Relaxed structures: amorphous SiO2/HfO2 with an oxide layer of 75% Nd and 25% Ac

Each slab has the added oxide between SiO2 below and HfO2 above. Learned potentials melted, quenched and relaxed it. DFT then relaxed only its middle, for up to 12 steps.

A slab (Ac2Hf24Nd6O108Si24), relaxed in r2SCAN:
164
Lattice="10.5 0 0 0 10.5 0 0 0 31" pbc="T T F"
O 4.485 0.013 5.424
O 4.401 7.62 5.486
O 4.502 2.638 5.97
Si 3.951 9.093 6.022
O 2.312 8.982 6.064
O 3.802 5.15 6.166
Si 5.057 1.201 6.42
O 6.688 1.162 6.585
O 2.048 3.235 6.798
Si 3.596 3.694 6.814
Si 4.222 6.594 6.767
O 0.42 6.954 7.2
Si 1.615 8.083 7.273
O 10.227 4.294 7.423
O 8.996 0.065 7.472
O 5.656 6.439 7.509
O 4.698 9.013 7.486
O 8.428 6.353 7.699
O 2.917 7.122 7.682
Si 7.608 0.792 7.902
O 4.47 0.941 7.938
Si 0.862 3.185 7.898
Si 9.959 5.845 7.939
O 0.477 1.61 8.081
O 0.916 9.347 8.074
Si 10.395 0.1 8.335
O 4.059 3.789 8.362
Si 6.963 6.134 8.401
Si 5.059 10.08 8.634
O 6.933 4.547 8.692
O 8.03 2.126 8.773
O 6.671 10.283 8.8
O 1.39 3.783 9.325
O 10.289 6.099 9.499
Si 7.28 3.274 9.615
O 6.652 7.074 9.663
Si 4.379 3.312 9.851
O 10.028 10.319 9.924
O 5.838 2.641 10.075
O 4.46 10.16 10.13
O 3.196 2.186 10.413
O 1.994 10.305 10.552
O 4.306 4.654 10.714
Si 1.542 3.111 10.817
O 8.274 3.641 10.848
Si 10.085 6.933 10.856
Si 3.365 0.498 11.001
O 8.72 7.795 10.961
Si 0.563 9.796 11.093
Si 7.2 7.261 11.16
O 0.656 8.111 11.171
O 0.373 2.215 11.296
O 2.126 4.145 11.906
O 9.879 5.719 11.935
O 7.253 5.79 11.859
Si 8.515 4.779 12.037
O 6.378 8.294 12.035
Si 3.531 4.972 12.117
O 3.342 6.499 12.428
O 3.551 0.624 12.555
O 0.263 10.254 12.612
Nd 9.139 1.643 13.057
O 4.48 4.257 13.241
O 8.544 3.992 13.401
O 8.093 9.909 13.368
Si 6.901 8.814 13.548
O 0.611 2.312 14.091
Nd 9.944 8.519 14.119
O 7.706 7.524 14.221
Nd 3.925 7.575 14.298
O 5.515 9.139 14.255
Nd 2.354 0.675 14.5
O 2.099 8.757 14.746
Si 4.809 4.099 14.812
O 6.351 3.688 15.133
O 8.192 1.554 15.241
Si 0.794 3.329 15.34
O 3.908 2.863 15.382
Nd 7.995 5.463 15.415
O 10.026 6.612 15.393
O 1.798 4.592 15.566
O 4.637 5.581 15.55
O 9.906 3.885 15.95
O 0.146 9.787 15.921
Hf 6.584 2.01 16.408
O 1.459 2.225 16.392
O 5.658 0.301 16.61
O 3.009 10.433 16.665
Nd 9.798 1.164 16.865
Hf 0.453 5.726 16.889
O 4.48 8.388 16.882
Hf 1.676 8.742 16.856
O 2.283 6.843 17.004
Hf 3.051 3.448 17.228
O 6.808 6.393 17.324
Si 4.461 9.98 17.274
Hf 4.88 6.503 17.521
O 5.296 2.992 17.685
O 7.828 1.94 17.966
O 0.092 7.61 18.036
O 9.361 5.087 18.122
O 1.352 4.336 18.27
O 3.851 4.99 18.269
O 9.007 10.075 18.37
O 3.189 2.285 18.808
O 0.755 1.033 18.887
O 1.984 9.228 18.897
O 4.394 10.222 18.905
Ac 8.362 6.918 19.294
Hf 10.333 3.677 19.462
O 4.609 7.348 19.499
Hf 0.046 9.698 19.548
Hf 7.813 0.808 19.691
Hf 4.953 3.211 19.651
O 6.877 9.533 19.738
Hf 2.644 0.645 19.812
Ac 1.96 6.637 19.809
O 6.137 4.852 19.917
O 9.079 2.377 20.428
O 6.181 1.791 20.588
O 10.273 5.266 20.584
Hf 5.216 9.065 20.578
O 3.616 4.462 20.819
O 0.193 8.089 20.786
O 1.067 2.944 20.938
O 9.185 10.384 20.949
Hf 4.977 5.939 21.113
O 1.215 0.201 21.305
O 3.736 1.918 21.251
O 3.583 9.878 21.455
O 6.131 7.6 21.613
O 8.724 6.869 21.805
Hf 10.267 1.619 22.02
O 3.247 6.91 22.006
Hf 2.552 3.359 22.339
Hf 5.269 1.572 22.63
Hf 9.989 5.244 22.645
Hf 9.866 8.651 22.606
O 5.957 5.309 22.714
O 6.069 10.089 22.755
O 1.524 4.959 22.9
Hf 2.428 10.368 23.135
O 9.618 3.293 23.181
Hf 7.29 6.911 23.216
O 9.576 0.125 23.278
O 1.675 1.796 23.307
O 4.309 3.42 23.409
O 1.142 8.923 23.439
O 7.098 2 23.473
O 0.056 6.834 23.686
Hf 2.147 6.992 23.69
O 8.232 8.591 23.834
O 8.354 5.333 23.923
O 4.144 0.611 23.959
Hf 7.866 0.249 24.393
Hf 4.951 5.133 24.432
O 3.264 8.725 24.391
Hf 5.184 9.176 24.372
O 5.749 7.204 24.543
Hf 7.99 3.376 24.608
O 3.197 5.865 24.934
O 6.336 4.135 25.406
O 8.588 1.72 25.512
O 6.424 10.057 25.563

A slab (Ac2Hf24Nd6O108Si24), relaxed in r2SCAN:
164
Lattice="10.5 0 0 0 10.5 0 0 0 30" pbc="T T F"
O 0.985 2.749 5.48
O 1.237 5.369 5.607
O 4.037 5.784 5.678
O 2.299 7.861 5.832
O 2.121 0.061 5.854
O 10.129 0.573 5.855
O 9.185 4.072 6.063
Si 1.067 1.28 6.189
O 7.373 2.01 6.242
Si 0.334 4.105 6.177
O 6.572 4.59 6.166
Si 2.515 6.272 6.155
O 6.233 7.219 6.226
O 8.583 8.67 6.159
Si 5.492 5.781 6.492
Si 7.741 3.559 6.693
Si 1.964 9.177 6.729
O 6.373 9.893 6.699
Si 9.562 9.841 6.767
Si 7.108 8.425 6.858
Si 7.122 0.737 7.257
O 0.416 9.106 7.279
O 8.574 0.166 7.784
O 1.441 1.63 7.758
O 0.587 4.054 7.778
O 2.531 6.176 7.772
O 5.068 5.57 8.052
O 2.905 9.26 8.055
O 7.752 3.458 8.349
O 3.155 3.699 8.322
O 7.347 8.009 8.418
O 6.284 1.317 8.514
Si 1.657 3.068 8.494
Si 3.575 5.255 8.607
Si 7.03 2.458 9.408
Si 2.723 9.57 9.611
O 9.633 8.533 9.726
Si 8.034 8.421 9.822
O 1.238 10.04 10.009
O 1.384 2.875 10.063
O 3.47 5.622 10.154
O 4.036 10.428 10.155
O 8.25 1.855 10.274
O 7.436 9.842 10.359
O 5.937 3.02 10.463
O 3.031 8.378 10.707
Si 0.085 9.254 10.867
O 7.713 7.378 11.046
Si 8.245 0.515 11.153
Si 4.186 9.323 11.394
O 9.714 10.488 11.5
Si 1.486 2.974 11.678
Si 3.346 5.361 11.739
O 5.392 8.306 11.651
Si 5.686 3.311 12.031
O 1.975 4.517 12.037
O 0.466 8.236 12.021
O 2.616 1.916 12.223
O 4.63 4.495 12.162
Si 6.76 7.773 12.287
O 0.136 2.731 12.449
O 7.449 0.848 12.528
O 7.061 3.823 12.732
O 3.275 6.609 12.723
O 4.02 10.196 12.739
O 5.088 2.143 13.007
Si 3.708 1.23 13.203
O 6.486 6.447 13.185
O 7.214 8.854 13.397
Nd 1.189 6.929 13.663
Si 7.183 5.072 13.781
Si 7.395 10.413 13.881
O 8.738 5.201 14.192
Ac 9.809 2.276 14.517
O 2.521 8.422 14.513
O 8.891 10.486 14.486
O 3.408 1.218 14.774
Nd 4.343 7.093 14.868
O 6.381 0.455 14.979
O 6.253 4.762 15.083
O 2.779 5.562 15.249
Nd 5.534 2.537 15.702
O 0.366 0.747 16.224
O 0.562 3.487 16.239
Nd 2.364 9.952 16.151
Ac 8.608 5.203 16.637
Nd 9.042 9.732 16.643
O 7.687 2.771 16.737
O 0.49 8.556 16.689
Hf 2.063 4.685 16.827
O 0.438 5.957 16.898
O 3.882 8.212 16.866
O 3.637 3.215 16.96
O 7.886 7.722 16.961
Nd 0.447 2.019 18.102
Hf 0.524 7.423 18.281
O 8.83 0.845 18.438
O 2.607 0.894 18.422
O 2.56 6.181 18.395
O 5.768 3.73 18.515
O 5.674 1.251 18.562
O 5.845 8.996 18.576
O 9.112 6.337 18.745
O 5.778 6.455 18.678
Hf 3.998 2.538 18.848
Hf 7.444 2.495 18.791
O 9.336 3.598 18.849
Hf 4.11 7.787 18.776
O 1.944 3.65 18.919
Hf 7.441 7.726 18.931
O 9.579 8.798 19.023
O 1.994 8.658 19.088
Hf 5.746 5.032 20.135
Hf 2.411 10.334 20.139
Hf 5.762 10.344 20.093
Hf 9.109 5.054 20.229
Hf 2.406 5.163 20.174
Hf 9.095 10.345 20.187
O 4.096 9.175 20.329
O 4.035 3.897 20.375
O 7.414 3.874 20.393
O 7.46 9.161 20.444
O 0.503 0.758 20.471
O 0.536 6.026 20.533
O 3.985 1.188 20.63
O 7.489 1.202 20.602
O 3.993 6.436 20.618
O 7.486 6.385 20.661
O 2.245 5.197 22.298
O 5.754 5.202 22.294
O 9.252 5.202 22.3
O 2.247 10.445 22.296
O 5.756 10.449 22.294
O 9.257 10.448 22.29
O 2.25 2.47 22.496
O 5.752 2.473 22.486
O 9.251 2.476 22.488
O 2.26 7.722 22.493
O 5.759 7.725 22.484
O 9.262 7.723 22.492
Hf 0.498 1.355 22.779
Hf 4.002 1.358 22.781
Hf 7.504 1.358 22.775
Hf 0.508 6.606 22.786
Hf 4.008 6.609 22.779
Hf 7.508 6.609 22.78
Hf 2.25 3.941 23.881
Hf 5.753 3.943 23.875
Hf 9.251 3.942 23.881
Hf 2.26 9.191 23.881
Hf 5.761 9.191 23.876
Hf 9.261 9.194 23.877
O 4.001 5.233 24.247
O 4.005 10.482 24.249
O 7.513 10.482 24.245
O 0.497 2.789 24.308
O 4.005 2.793 24.306
O 7.5 2.792 24.304
O 0.502 5.23 24.258
O 7.5 5.234 24.253
O 0.513 8.038 24.313
O 4.015 8.041 24.308
O 7.508 8.042 24.306
O 0.503 10.48 24.251

A slab (Ac2Hf24Nd6O108Si24), relaxed in r2SCAN:
164
Lattice="10.5 0 0 0 10.5 0 0 0 29" pbc="T T F"
O 5.09 1.649 5.084
O 2.459 2.173 5.099
O 3.092 10.142 5.066
O 7.808 2.2 5.349
O 2.63 7.328 5.373
Si 3.602 1.123 5.569
O 6.095 4.151 5.611
O 10.441 2.784 5.664
O 9.418 0.23 5.827
Si 6.279 2.517 5.801
O 2.141 4.635 5.757
O 0.182 6.115 5.819
Si 3.26 8.761 5.917
Si 1.507 3.139 5.996
Si 9.194 1.832 6.125
Si 1.749 6.162 6.149
O 4.846 8.746 6.14
O 8.343 5.433 6.256
O 9.32 8.074 6.384
Si 6.777 5.261 6.601
O 6.265 6.781 6.556
O 7.219 9.412 6.679
Si 9.443 6.507 6.755
Si 8.832 9.543 6.78
Si 6.088 8.315 7.046
O 3.617 1.126 7.2
O 6.202 2.205 7.4
O 2.619 8.9 7.394
O 1.699 2.822 7.591
O 8.988 1.961 7.75
O 1.749 6.509 7.757
O 6.53 4.688 8.101
Si 3.077 2.262 8.227
O 4.138 3.494 8.327
O 9.324 9.931 8.278
O 9.465 6.393 8.387
Si 5.746 3.326 8.478
Si 2.61 7.685 8.469
O 5.972 8.357 8.679
O 3.969 6.852 8.783
Si 9.498 0.928 8.963
Si 5.151 7.444 9.727
O 0.365 0.949 9.78
O 3 1.983 9.849
O 6.076 2.51 9.811
O 9.332 4.066 9.78
Si 9.554 5.683 9.836
O 2.002 8.349 9.806
O 8.454 1.487 10.146
O 0.494 6.051 10.433
O 5.99 6.362 10.555
Si 8.861 2.903 10.822
O 4.373 8.392 10.851
O 2.3 4.395 10.963
O 8.547 6.245 10.977
Si 3.129 3.03 11.129
Si 2.749 8.316 11.237
Si 6.053 2.848 11.365
O 4.63 3.561 11.549
O 7.497 3.581 11.575
Si 1.437 5.577 11.651
Si 7.158 6.728 11.684
O 7.112 8.309 11.924
O 2.402 6.896 11.952
Nd 0.819 0.774 12.096
O 9.834 2.728 12.087
O 2.468 9.499 12.255
O 6.13 1.605 12.421
O 2.538 2.195 12.36
Nd 5.516 9.549 12.753
O 0.669 5.236 13.02
O 7.004 5.896 13.064
Nd 8.864 4.441 13.54
Si 6.23 1.866 14.097
O 3.61 5.314 14.08
O 4.706 8.149 14.196
O 0.905 1.24 14.394
O 6.373 0.31 14.579
O 4.792 2.321 14.639
O 7.44 2.808 14.599
Ac 2.28 3.4 14.59
Ac 2.189 7.492 14.644
Nd 5.39 6.116 14.917
O 0.433 9.09 15.061
O 10.088 3.587 15.409
O 8.722 5.783 15.748
Hf 0.952 0.138 15.995
O 1.052 5.691 16.116
Nd 4.693 0.529 16.239
Si 10.089 5.008 16.205
O 2.791 9.59 16.311
O 2.802 1.943 16.468
O 3.681 6.567 16.478
Nd 8.263 2.446 17.084
O 9.728 0.264 17.336
O 6.997 0.468 17.678
O 9.589 4.593 17.717
O 5.089 2.124 17.841
O 6.923 4.296 17.788
O 6.758 7.721 17.812
Hf 2.547 5.89 17.897
O 1.373 7.657 17.913
O 9.26 7.665 17.913
O 1.562 4.001 17.99
O 1.779 0.536 18.211
Hf 8.03 6.003 18.163
Hf 8.231 9.406 18.159
Hf 2.713 9.108 18.319
Hf 2.967 2.557 18.392
O 3.945 4.485 18.523
O 4.593 9.777 18.648
O 3.718 7.359 19.027
O 9.601 2.363 19.089
Hf 0.204 0.702 19.431
Hf 5.704 0.865 19.431
Hf 5.638 3.916 19.376
Hf 5.566 7.818 19.431
Hf 0.164 4.11 19.468
Hf 0.086 7.585 19.497
O 9.513 9.51 19.681
O 6.516 5.94 19.782
O 9.319 5.882 19.76
O 6.947 2.4 19.93
O 1.43 5.888 19.857
O 6.848 9.44 19.895
O 4.264 2.265 20.014
O 1.494 2.418 19.97
O 1.545 9.276 19.976
O 5.632 0.649 21.586
O 0.383 0.654 21.574
O 0.378 4.149 21.575
O 5.628 4.144 21.588
O 5.629 7.64 21.587
O 0.38 7.651 21.576
O 2.912 0.648 21.77
O 8.16 0.646 21.78
O 8.155 4.144 21.788
O 2.908 4.153 21.772
O 8.158 7.646 21.783
O 2.909 7.651 21.772
Hf 1.794 2.4 22.053
Hf 7.043 2.394 22.075
Hf 1.793 5.901 22.056
Hf 7.043 5.895 22.074
Hf 1.795 9.401 22.056
Hf 7.047 9.396 22.07
Hf 4.378 0.647 23.167
Hf 9.636 0.647 23.165
Hf 4.377 4.148 23.168
Hf 9.635 4.145 23.166
Hf 4.377 7.647 23.168
Hf 9.633 7.647 23.166
O 0.431 2.4 23.532
O 5.673 2.394 23.547
O 0.429 5.898 23.533
O 5.674 5.892 23.547
O 0.429 9.402 23.531
O 5.673 9.396 23.537
O 3.231 2.399 23.583
O 8.488 2.394 23.6
O 3.231 5.901 23.587
O 8.489 5.898 23.596
O 3.23 9.399 23.59
O 8.487 9.398 23.596

A slab (Ac2Hf24Nd6O108Si24), relaxed in r2SCAN:
164
Lattice="10.5 0 0 0 10.5 0 0 0 30" pbc="T T F"
O 4.387 8.602 5.441
O 2.157 7.042 5.581
O 7.006 9.18 5.606
O 1.742 9.541 5.659
O 4.971 0.527 5.851
O 9.665 8.575 5.868
Si 2.89 8.423 6.016
Si 5.517 9.542 6.157
O 5.868 2.868 6.295
O 2.182 4.626 6.32
O 10.315 5.756 6.26
O 10.125 0.453 6.388
O 7.888 6.806 6.364
Si 8.16 8.385 6.439
O 8.047 4.34 6.465
Si 0.329 9.527 6.478
O 3.144 2.26 6.603
Si 1.388 6 6.558
Si 4.702 1.822 6.762
O 0.4 2.81 6.779
Si 8.85 5.644 6.929
Si 1.938 3.24 7.083
Si 7.188 3.207 7.187
O 8.286 2.009 7.342
Si 9.874 1.693 7.36
O 3.113 8.473 7.633
O 5.635 9.435 7.771
O 8.072 8.752 8.034
O 0.643 9.047 8.016
O 1.496 6.551 8.089
O 4.987 1.571 8.354
O 8.966 5.626 8.552
Si 1.843 8.073 8.557
O 1.97 3.516 8.668
O 6.578 3.609 8.657
O 10.328 1.296 8.845
Si 6.776 9.222 8.897
O 7.249 0.217 9.356
Si 5.385 2.756 9.409
O 4.321 3.95 9.648
Si 7.879 5.439 9.725
O 6.469 6.083 9.657
Si 2.712 3.858 10.064
O 2.179 8.006 10.111
O 6.196 8.628 10.309
Si 10.082 1.692 10.397
O 2.181 5.318 10.551
Si 7.246 1.041 10.739
O 8.518 2.006 10.738
O 5.952 2.058 10.743
O 0.346 3.018 10.799
O 8.385 5.019 11.139
O 10.394 0.326 11.235
Si 2.329 6.814 11.209
O 2.877 2.884 11.335
Nd 5.643 5.912 11.823
Si 6.152 9.223 11.877
O 7.253 10.442 11.934
O 0.918 6.884 12.049
O 3.644 6.923 12.078
O 2.295 10.378 12.112
O 4.79 9.986 12.229
Nd 10.453 4.538 12.35
Si 0.771 0.078 12.553
O 6.46 7.932 12.802
Si 3.354 3.23 12.893
O 4.649 4.23 12.964
Si 3.567 0.09 13.122
O 0.273 9.19 13.342
O 3.715 1.706 13.45
Si 0.259 7.53 13.411
O 9.326 6.84 13.538
O 0.729 1.344 13.566
O 2.147 4.118 13.562
O 9.562 3.45 14.083
O 3.329 9.69 14.432
Si 10.25 2.1 14.68
O 1.166 7.067 14.661
Nd 7.651 7.756 14.954
O 9.369 0.82 15.1
Nd 3.227 5.928 15.143
O 6.893 9.784 15.637
Nd 1.153 9.361 15.834
O 5.585 6.808 15.901
O 0.516 2.668 15.966
Nd 10.464 4.897 16.449
O 9.385 8.729 16.371
O 2.147 4.845 16.636
Ac 4.609 9.491 16.607
Hf 8.37 0.118 16.666
O 5.722 3.89 16.717
O 2.539 0.202 16.823
O 8.305 6.337 16.789
O 2.615 7.749 16.779
O 7.627 1.826 17.349
Hf 6.414 5.581 17.293
Ac 2.171 2.294 17.759
O 10.052 0.871 18.134
Hf 9.179 7.855 18.317
Hf 5.894 2.571 18.363
O 7.789 9.459 18.358
O 4.793 0.838 18.517
O 0.101 3.683 18.53
O 0.527 8.961 18.461
O 7.561 4.073 18.554
O 0.195 6.398 18.6
O 4.078 3.451 18.717
Hf 2.141 7.765 18.756
O 3.91 8.723 18.822
Hf 8.977 2.386 18.996
O 5.492 5.849 19.079
O 7.98 6.794 19.484
O 2.158 0.895 19.828
O 7.098 1.67 19.777
O 2.438 6.119 19.827
Hf 0.416 10.389 20.034
Hf 3.984 4.802 20.097
Hf 0.6 4.939 20.062
Hf 3.88 10.232 20.068
Hf 7.359 5.14 20.229
Hf 7.561 10.278 20.216
O 9.403 1.173 20.541
O 9.269 9.037 20.539
O 2.147 3.782 20.611
O 9.189 4.089 20.609
O 2.122 8.973 20.602
O 5.752 3.866 20.69
O 5.765 9.468 20.657
O 0.474 5.039 22.28
O 3.975 5.04 22.281
O 7.477 5.036 22.28
O 0.483 10.29 22.276
O 3.982 10.285 22.276
O 7.476 10.289 22.279
O 0.475 2.514 22.474
O 3.978 2.512 22.467
O 7.473 2.511 22.471
O 0.472 7.762 22.474
O 3.976 7.76 22.477
O 7.48 7.758 22.468
Hf 2.226 3.629 22.76
Hf 5.725 3.631 22.762
Hf 9.224 3.629 22.762
Hf 2.225 8.876 22.759
Hf 5.729 8.877 22.761
Hf 9.225 8.879 22.759
Hf 0.477 1.041 23.86
Hf 3.978 1.041 23.858
Hf 7.475 1.043 23.862
Hf 0.471 6.291 23.865
Hf 3.973 6.29 23.867
Hf 7.476 6.293 23.864
O 2.223 4.995 24.236
O 5.723 4.999 24.237
O 9.223 4.999 24.235
O 2.23 10.245 24.231
O 5.729 10.248 24.233
O 9.23 10.252 24.227
O 2.23 2.187 24.283
O 5.723 2.192 24.29
O 9.224 2.192 24.289
O 2.22 7.437 24.289
O 5.729 7.44 24.288
O 9.222 7.443 24.295

A slab (Ac2Hf24Nd6O108Si24), relaxed in r2SCAN:
164
Lattice="10.5 0 0 0 10.5 0 0 0 29" pbc="T T F"
O 1.002 2.716 5.044
O 2.104 0.169 5.106
O 2.278 7.878 5.066
O 9.487 4.816 5.161
O 1.642 5.239 5.173
O 3.65 2.209 5.309
O 10.461 9.365 5.368
Si 0.465 4.179 5.586
Si 1.547 9.244 5.647
Si 2.14 1.703 5.659
O 7.857 9.764 5.715
O 6.905 5.936 5.809
O 4.192 6.049 5.751
Si 2.596 6.413 5.771
O 9.032 7.354 5.752
O 5.622 3.816 5.908
Si 8.516 5.862 6.022
O 6.033 1.217 6.081
Si 9.152 8.893 6.18
Si 4.952 2.414 6.256
Si 5.515 5.344 6.424
Si 6.982 0.121 6.783
O 0.287 3.91 7.176
O 2.01 1.713 7.295
O 2.138 6.531 7.325
O 1.738 9.137 7.251
O 8.753 5.523 7.586
O 6.092 9.52 7.613
O 8.085 0.843 7.766
O 4.447 2.524 7.807
O 9.304 9.105 7.815
O 5.449 5.414 8.059
Si 2.284 7.912 8.148
O 3.814 0.083 8.175
Si 3.244 1.565 8.337
Si 9.769 4.477 8.276
O 3.886 8.082 8.396
Si 4.805 9.402 8.584
Si 8.768 10.265 8.85
O 8.933 3.428 9.107
O 0.203 5.367 9.27
O 9.913 0.637 9.648
O 1.554 7.675 9.561
Si 5.641 5.216 9.661
O 2.732 2.038 9.764
O 7.898 9.495 9.938
O 6.567 3.909 10.088
O 4.905 9.52 10.238
O 4.148 4.873 10.266
Si 0.807 6.442 10.287
O 6.212 6.562 10.291
Si 8.137 3.754 10.505
Si 9.81 1.283 11.124
Nd 7.936 7.597 11.169
Si 2.424 1.845 11.317
O 8.683 2.452 11.343
O 8.612 5.046 11.314
O 1.785 5.479 11.273
O 10.227 7.049 11.299
O 0.814 1.83 11.553
Si 3.264 4.811 11.587
Si 4.147 9.643 11.669
O 3.292 0.549 11.785
O 2.946 3.229 12.069
O 3.116 8.386 12.093
O 9.319 0.195 12.202
O 3.934 5.399 12.938
O 5.238 9.519 12.861
Nd 10.303 5.242 12.958
Si 1.946 8.45 13.305
O 1.068 9.753 13.254
O 7.118 6.797 13.353
O 1.2 7.045 13.584
Si 8.944 0.335 13.758
Nd 4.83 7.357 14.015
O 7.612 1.209 14.083
O 8.614 9.324 14.219
O 8.193 4.365 14.269
Si 7.645 5.831 14.55
O 3.382 1.56 14.649
Nd 5.489 0.57 14.664
O 10.037 1.103 14.718
Nd 3.283 3.822 14.703
O 1.144 4.407 14.663
O 2.848 8.627 14.724
O 9.033 6.569 15.13
Nd 1.678 0.292 15.169
O 3.764 5.976 15.704
O 6.504 6.18 15.69
Hf 8.194 8.307 15.805
O 6.161 9.164 15.796
O 5.962 2.518 15.877
Ac 8.503 2.579 15.972
Ac 1.225 6.612 16.008
O 9.987 8.709 16.639
Hf 5.058 5.759 17.201
O 4.048 3.872 17.315
O 4.507 0.574 17.511
O 1.842 0.446 17.602
O 7.027 0.792 17.699
O 1.488 4.593 17.742
O 4.64 7.701 17.713
O 7.434 8.099 17.704
Hf 5.523 2.358 17.803
O 6.527 4.335 17.764
O 1.771 7.998 17.929
Hf 5.708 9.404 17.903
O 9.686 0.842 18.04
Hf 0.38 9.681 18.211
O 9.189 3.528 18.382
Hf 3.048 4.109 19.145
O 4.089 5.806 19.116
Hf 3.074 0.574 19.194
Hf 0.243 4.486 19.21
O 9.291 5.98 19.189
Hf 8.207 0.639 19.305
Hf 7.683 4.437 19.329
Hf 3.109 7.654 19.297
O 4.085 2.378 19.397
Hf 8.252 7.683 19.441
O 4.181 9.432 19.438
O 9.403 9.336 19.572
O 6.95 2.511 19.726
O 6.849 9.554 19.743
O 1.412 2.886 19.823
O 1.603 5.96 19.897
O 6.805 6.212 19.853
O 1.633 9.677 19.877
O 2.809 0.837 21.466
O 8.056 0.833 21.454
O 2.812 4.335 21.473
O 8.059 4.34 21.457
O 2.809 7.83 21.466
O 8.058 7.832 21.461
O 0.285 0.836 21.656
O 5.529 0.826 21.654
O 0.286 4.332 21.66
O 5.535 4.329 21.663
O 0.284 7.834 21.654
O 5.533 7.827 21.66
Hf 6.646 2.578 21.938
Hf 6.652 6.079 21.948
Hf 1.401 9.583 21.946
Hf 6.647 9.579 21.943
Hf 1.403 2.584 21.954
Hf 1.403 6.083 21.951
Hf 9.312 0.833 23.04
Hf 9.313 4.332 23.043
Hf 9.316 7.833 23.043
Hf 4.065 0.825 23.051
Hf 4.068 4.326 23.056
Hf 4.065 7.825 23.051
O 2.773 2.578 23.429
O 8.021 2.585 23.405
O 2.773 6.085 23.428
O 8.023 6.084 23.422
O 2.773 9.582 23.417
O 8.021 9.589 23.412
O 5.217 2.573 23.473
O 10.461 2.582 23.475
O 5.217 6.075 23.478
O 10.462 6.085 23.469
O 5.216 9.575 23.476
O 10.462 9.583 23.469

A slab (Ac2Hf24Nd6O108Si24), relaxed in r2SCAN:
164
Lattice="10.5 0 0 0 10.5 0 0 0 30" pbc="T T F"
O 3.56 4.599 5.445
O 1.228 3.155 5.648
O 6.222 5.467 5.699
O 5.62 2.829 5.772
O 1.014 5.761 5.798
O 0.452 0.403 6.043
Si 5.069 4.354 6.092
Si 2.032 4.522 6.097
O 8.871 6.285 6.113
O 6.392 0.08 6.156
O 6.923 8.059 6.221
O 0.21 8.219 6.303
Si 7.275 6.494 6.454
Si 0.953 1.858 6.609
Si 10.4 6.647 6.599
Si 6.131 1.59 6.723
Si 7.186 9.444 7.035
Si 10.399 9.663 6.976
O 8.786 9.761 7.146
O 2.431 1.623 7.219
O 7.603 1.926 7.283
O 10.278 2.245 7.663
O 4.848 4.446 7.699
O 2.263 4.556 7.709
O 5.017 1.381 7.877
O 8.531 4.134 8.039
O 7.056 6.276 8.046
Si 8.781 2.547 8.17
O 0.083 6.417 8.21
Si 3.51 1.493 8.411
O 0.661 9.747 8.421
O 6.623 9.384 8.57
Si 3.548 4.322 8.668
Si 7.683 5.137 8.977
O 3.064 0.186 9.22
O 2.617 8.152 9.242
O 3.448 2.837 9.315
Si 1.896 9.62 9.517
O 8.779 1.757 9.56
O 3.684 5.649 9.647
Si 10.264 6.294 9.751
O 6.616 4.326 9.886
O 8.733 5.818 10.052
Si 3.619 7.213 10.135
Si 6.274 9.082 10.152
O 5.092 7.907 10.261
O 10.421 7.691 10.613
O 0.87 5.548 10.694
Nd 9.489 0.061 10.796
O 5.762 10.486 10.792
O 7.645 8.673 10.935
O 1.174 9.932 10.892
Si 6.551 3.632 11.362
O 5.394 2.536 11.533
Si 1.152 6.949 11.575
O 2.754 7.221 11.56
O 7.911 2.909 11.731
Si 5.227 0.949 12.001
O 3.617 0.729 12.127
O 6.474 4.902 12.389
Nd 8.413 6.996 12.521
O 9.733 1.407 12.632
Si 8.929 2.792 12.976
O 0.524 7.159 13.015
O 9.654 4.259 13.076
O 5.994 0.665 13.404
Si 3.065 0.431 13.637
O 6.37 7.033 13.678
O 4.294 5.24 13.785
Si 5.905 5.496 13.817
O 1.506 0.108 14.011
O 3.709 9.476 14.029
O 8.518 8.782 14.052
O 8.256 2.476 14.426
O 3.616 1.722 14.5
Nd 1.836 8.271 14.66
Nd 9.778 0.586 14.913
Hf 0.023 4.647 14.872
O 1.816 5.557 14.864
O 9.155 6.331 14.884
O 0.535 2.775 15.037
O 6.542 4.782 15.121
Si 3.436 5.61 15.129
Ac 5.792 9.007 15.139
Ac 5.988 2.258 15.393
Si 8.979 7.897 15.386
O 3.756 7.14 15.537
O 10.357 8.59 15.836
O 3.826 4.504 16.244
O 7.572 0.382 16.282
Nd 2.281 2.114 16.272
O 7.729 7.816 16.425
O 4.383 0.186 16.657
O 0.748 0.458 16.71
O 10.088 4.59 16.871
Nd 7.637 5.605 17.211
O 5.867 4.106 17.942
O 2.271 3.81 18.11
O 5.574 6.698 18.08
Hf 7.676 0.406 18.242
O 5.979 1.622 18.248
Hf 4.163 5.149 18.186
O 2.367 6.45 18.224
O 9.365 1.663 18.269
O 9.566 6.581 18.323
Hf 0.674 5.287 18.401
O 2.464 1.117 18.53
Hf 0.432 0.238 18.597
Hf 4.43 0.223 18.586
O 6.253 9.563 18.832
O 9.114 9.615 18.881
O 0.961 8.977 19.402
O 3.895 8.991 19.45
O 7.809 4.058 19.617
Hf 6.022 3.003 19.727
Hf 5.766 7.81 19.702
Hf 2.431 2.698 19.819
O 4.147 3.944 19.846
Hf 2.433 7.693 19.828
Hf 9.525 7.863 19.773
Hf 9.294 2.817 19.91
O 0.481 3.94 19.859
O 7.634 7.136 20.206
O 0.622 1.421 20.307
O 4.234 1.476 20.296
O 7.627 1.485 20.279
O 0.67 6.596 20.32
O 4.166 6.583 20.31
O 2.399 2.627 21.946
O 5.901 2.63 21.943
O 9.393 2.633 21.947
O 2.415 7.876 21.939
O 5.908 7.879 21.939
O 9.4 7.881 21.945
O 2.404 0.101 22.135
O 5.907 0.104 22.134
O 9.405 0.103 22.137
O 2.407 5.349 22.139
O 5.907 5.351 22.141
O 9.407 5.354 22.149
Hf 0.654 1.217 22.428
Hf 4.155 1.218 22.424
Hf 7.655 1.222 22.426
Hf 0.659 6.464 22.428
Hf 4.159 6.467 22.425
Hf 7.655 6.47 22.431
Hf 2.405 3.88 23.531
Hf 5.904 3.881 23.531
Hf 9.402 3.881 23.535
Hf 2.409 9.129 23.524
Hf 5.908 9.132 23.523
Hf 9.406 9.133 23.529
O 0.649 2.585 23.901
O 4.154 2.587 23.898
O 7.648 2.588 23.904
O 0.664 7.835 23.895
O 4.162 7.838 23.897
O 7.652 7.84 23.903
O 4.156 10.28 23.949
O 0.659 5.027 23.961
O 4.153 5.03 23.957
O 7.654 5.031 23.961
O 0.657 10.276 23.954
O 7.658 10.282 23.951
